Relaxed crystal structures

Cu2Ga2O5 (P4/mmm), relaxed in r2SCAN:
{"group": "P4/mmm", "cell": {"a": 3.737, "c": 8.436}, "sites": [["Cu", "2g", 0, 0, 0.3371], ["Ga", "2h", 0.5, 0.5, 0.2068], ["O", "1c", 0.5, 0.5, 0], ["O", "4i", 0, 0.5, 0.2937]]}

Cu2Ga2O5 (Pna21), relaxed in r2SCAN:
{"group": "Pna2_1", "cell": {"a": 10.136, "b": 2.982, "c": 11.877}, "sites": [["Ga", "4a", 0.2194, 0.2095, 0], ["Ga", "4a", 0.0312, 0.2122, 0.3353], ["Cu", "4a", 0.9952, 0.6774, 0.1106], ["Cu", "4a", 0.2564, 0.6602, 0.2238], ["O", "4a", 0.1608, 0.707, 0.3693], ["O", "4a", 0.3165, 0.6996, 0.0662], ["O", "4a", 0.1248, 0.2608, 0.1662], ["O", "4a", 0.4346, 0.7885, 0.268], ["O", "4a", 0.4108, 0.2385, 0.4648]]}

Cu2Ga2O5 (P-1), relaxed in r2SCAN:
{"group": "P-1", "cell": {"a": 6.024, "b": 2.985, "c": 10.937, "alpha": 101.43, "beta": 85.41, "gamma": 78.57}, "sites": [["Ga", "2i", 0.098, 0.1185, 0.1616], ["Ga", "2i", 0.6107, 0.7645, 0.1051], ["Cu", "2i", 0.4056, 0.4159, 0.3808], ["Cu", "2i", 0.8965, 0.8756, 0.3923], ["O", "2i", 0.4907, 0.381, 0.2068], ["O", "2i", 0.3131, 0.8526, 0.0234], ["O", "2i", 0.9166, 0.6811, 0.152], ["O", "2i", 0.1128, 0.2525, 0.3361], ["O", "2i", 0.6949, 0.4922, 0.4423]]}

Cu2Ga2O5 (P-1), relaxed in r2SCAN:
{"group": "P-1", "cell": {"a": 5.789, "b": 2.994, "c": 10.919, "alpha": 93.78, "beta": 82.76, "gamma": 83.52}, "sites": [["Ga", "2i", 0.7167, 0.0464, 0.0964], ["Ga", "2i", 0.1928, 0.5456, 0.1817], ["Cu", "2i", 0.4022, 0.1509, 0.3909], ["Cu", "2i", 0.8963, 0.1801, 0.3941], ["O", "2i", 0.973, 0.0773, 0.1788], ["O", "2i", 0.4364, 0.0433, 0.2016], ["O", "2i", 0.2656, 0.4803, 1.002], ["O", "2i", 0.1335, 0.5855, 0.363], ["O", "2i", 0.6742, 0.7616, 0.4284]]}

Cu2Ga2O5 (P-1), relaxed in r2SCAN:
{"group": "P-1", "cell": {"a": 6.175, "b": 2.99, "c": 41.801, "alpha": 93.16, "beta": 90, "gamma": 77.51}, "sites": [["Ga", "2i", 0.7624, 0.134, 0.0274], ["Ga", "2i", 0.2404, 0.4183, 0.0432], ["Ga", "2i", 0.5176, 0.8218, 0.0935], ["Ga", "2i", 0.9956, 0.1063, 0.1091], ["Ga", "2i", 0.5177, 0.3752, 0.1642], ["Ga", "2i", -0.0023, 0.6582, 0.1795], ["Ga", "2i", 0.2696, 1.057, 0.2312], ["Ga", "2i", 0.7612, 0.368, 0.2456], ["Cu", "2i", 0.1255, 0.5486, 0.3009], ["Cu", "2i", 0.6192, 0.9941, 0.3035], ["Cu", "2i", 0.3699, 0.6352, 0.3594], ["Cu", "2i", 0.8718, 0.1368, 0.3584], ["Cu", "2i", 0.6226, 0.7791, 0.4155], ["Cu", "2i", 0.1217, 0.2785, 0.4156], ["Cu", "2i", 0.874, 0.9261, 0.4719], ["Cu", "2i", 0.374, 0.4262, 0.4718], ["O", "2i", 0.3095, 0.8655, 0.0152], ["O", "2i", 0.9289, 0.5646, 0.0345], ["O", "2i", 0.5497, 0.2805, 0.06], ["O", "2i", 0.2084, 0.9595, 0.0766], ["O", "2i", 0.8289, 0.6758, 0.1022], ["O", "2i", 0.4486, 0.3745, 0.1215], ["O", "2i", 0.0687, 0.105, 0.1516], ["O", "2i", 0.6841, 0.8061, 0.1715], ["O", "2i", 0.3075, 0.5233, 0.1972], ["O", "2i", 0.959, 0.2011, 0.212], ["O", "2i", 0.583, 0.9433, 0.2426], ["O", "2i", 0.1824, 0.6111, 0.2571], ["O", "2i", 0.8251, 0.4043, 0.2897], ["O", "2i", 0.4264, 0.5842, 0.3146], ["O", "2i", 0.0693, 0.5512, 0.3467], ["O", "2i", 0.673, 0.7221, 0.3699], ["O", "2i", 0.3215, 0.6913, 0.4049], ["O", "2i", 0.9223, 0.866, 0.4262], ["O", "2i", 0.5739, 0.8389, 0.4613], ["O", "2i", 0.1741, 0.0136, 0.4824]]}

Cu2Ga2O5 (P-1), relaxed in r2SCAN:
{"group": "P-1", "cell": {"a": 5.814, "b": 2.981, "c": 44.414, "alpha": 89.88, "beta": 90.11, "gamma": 90.63}, "sites": [["Ga", "2i", 0.6391, 0.7489, 0.0248], ["Ga", "2i", 0.1261, 0.2513, 0.0431], ["Ga", "2i", 0.6247, 0.2463, 0.0923], ["Ga", "2i", 0.1113, 0.7487, 0.1106], ["Ga", "2i", 0.3908, 0.2466, 0.16], ["Ga", "2i", 0.8775, 0.7486, 0.1787], ["Ga", "2i", 0.372, 0.7444, 0.2273], ["Ga", "2i", 0.873, 0.2442, 0.2464], ["Cu", "2i", 0.1546, 0.2275, 0.3028], ["Cu", "2i", 0.653, 0.7304, 0.3015], ["Cu", "2i", 0.3998, 0.3034, 0.3583], ["Cu", "2i", 0.8978, 0.8057, 0.3588], ["Cu", "2i", 0.6401, 0.3815, 0.4151], ["Cu", "2i", 0.1406, 0.8815, 0.4151], ["Cu", "2i", 0.8802, 0.4603, 0.4717], ["Cu", "2i", 0.3802, 0.9601, 0.4717], ["O", "2i", 0.3979, 0.2487, 0.0207], ["O", "2i", 0.8498, 0.2519, 0.0231], ["O", "2i", 0.1338, 0.7506, 0.0669], ["O", "2i", 0.617, 0.7469, 0.0684], ["O", "2i", 0.9011, 0.2457, 0.1122], ["O", "2i", 0.353, 0.2488, 0.1147], ["O", "2i", 0.1485, 0.7463, 0.1561], ["O", "2i", 0.602, 0.7496, 0.1584], ["O", "2i", 0.8851, 0.2479, 0.2027], ["O", "2i", 0.3681, 0.245, 0.2034], ["O", "2i", 0.6481, 0.7396, 0.2478], ["O", "2i", 0.1103, 0.7502, 0.2513], ["O", "2i", 0.8526, 0.236, 0.2911], ["O", "2i", 0.4606, 0.2205, 0.315], ["O", "2i", 0.0862, 0.3134, 0.3455], ["O", "2i", 0.7116, 0.3001, 0.3727], ["O", "2i", 0.3267, 0.3867, 0.4008], ["O", "2i", 0.9543, 0.3764, 0.4295], ["O", "2i", 0.5661, 0.4652, 0.4573], ["O", "2i", 0.1944, 0.4552, 0.4862]]}

Cu2Ga2O5 (P-1), relaxed in r2SCAN:
{"group": "P-1", "cell": {"a": 5.328, "b": 2.987, "c": 6.259, "alpha": 76.5, "beta": 82.67, "gamma": 91.29}, "sites": [["Ga", "2i", 0.3734, 0.64, 0.1965], ["Cu", "2i", 0.7857, 0.1024, 0.3856], ["O", "1h", 0.5, 0.5, 0.5], ["O", "2i", 0.1495, 0.0714, 0.303], ["O", "2i", 0.6294, 0.1994, 0.1212]]}

Cu2Ga2O5 (Cmc21), relaxed in r2SCAN:
{"group": "Cmc2_1", "cell": {"a": 2.888, "b": 9.823, "c": 12.241}, "sites": [["Cu", "4a", 0, 0.0067, 0], ["Cu", "4a", 0, 0.4624, 0.2711], ["Ga", "4a", 0, 0.2655, 0.6081], ["Ga", "4a", 0, 0.2758, 0.8879], ["O", "4a", 0, 0.0842, 0.3552], ["O", "4a", 0, 0.1071, 0.133], ["O", "4a", 0, 0.1718, 0.7488], ["O", "4a", 0, 0.3389, 0.4438], ["O", "4a", 0, 0.3541, 0.0422]]}

Cu2Ga2O5 (P-1), relaxed in r2SCAN:
{"group": "P-1", "cell": {"a": 2.989, "b": 6.121, "c": 21.274, "alpha": 97.51, "beta": 92.19, "gamma": 102.13}, "sites": [["Cu", "2i", 0.0693, 0.404, 0.0579], ["Cu", "2i", 0.2136, 0.2039, 0.1678], ["Cu", "2i", 0.3378, 0.2878, 0.827], ["Cu", "2i", 0.4291, 0.0996, 0.9439], ["Ga", "2i", 0.1386, 0.7691, 0.5548], ["Ga", "2i", 0.1535, 0.5983, 0.717], ["Ga", "2i", 0.163, 0.9216, 0.3117], ["Ga", "2i", 0.4271, 0.3011, 0.5852], ["O", "2i", 0.0241, 0.6285, 0.3503], ["O", "2i", 0.1312, 0.7988, 0.47], ["O", "2i", 0.1943, 0.5778, 0.8046], ["O", "2i", 0.2742, 0.2248, 0.2887], ["O", "2i", 0.2963, 0.0076, 0.621], ["O", "2i", 0.3447, 0.3884, 0.9176], ["O", "2i", 0.3771, 0.9992, 0.8549], ["O", "2i", 0.3952, 0.1919, 0.7398], ["O", "2i", 0.4275, 0.3923, 0.4314], ["O", "2i", 0.4839, 0.1951, 0.0338]]}
